Relaxed surfaces of Nb2Te3 (C2/m)

Miller indices refer to the conventional cell with roughly a = 15.3 Å, b = 3.7 Å, c = 10.6 Å, beta = 122.9°. A slab's termination, or an adsorbate's site, needn't be the most stable one. Unless it was free, the lattice is the bulk crystal's, which may come from another functional.

A (100) slab (8 Nb and 12 Te atoms), relaxed in r2SCAN:
20
Lattice="3.6498 0 0 0 10.4714 0 0 0 25.9168" pbc="T T F"
Te 0 7.918 7.386
Te 1.825 0.631 7.587
Te 1.825 4.622 7.677
Nb 0 2.632 8.453
Nb 1.825 7.202 9.364
Nb 0 9.766 9.445
Nb 1.825 3.843 10.334
Te 0 1.851 11.097
Te 0 5.85 11.152
Te 1.825 9.055 11.421
Te 1.825 4.023 14.496
Te 0 0.755 14.82
Te 0 7.228 14.764
Nb 1.825 9.235 15.583
Nb 0 3.311 16.471
Nb 1.825 5.875 16.553
Nb 0 10.445 17.464
Te 1.825 8.456 18.24
Te 1.825 1.975 18.33
Te 0 5.159 18.531
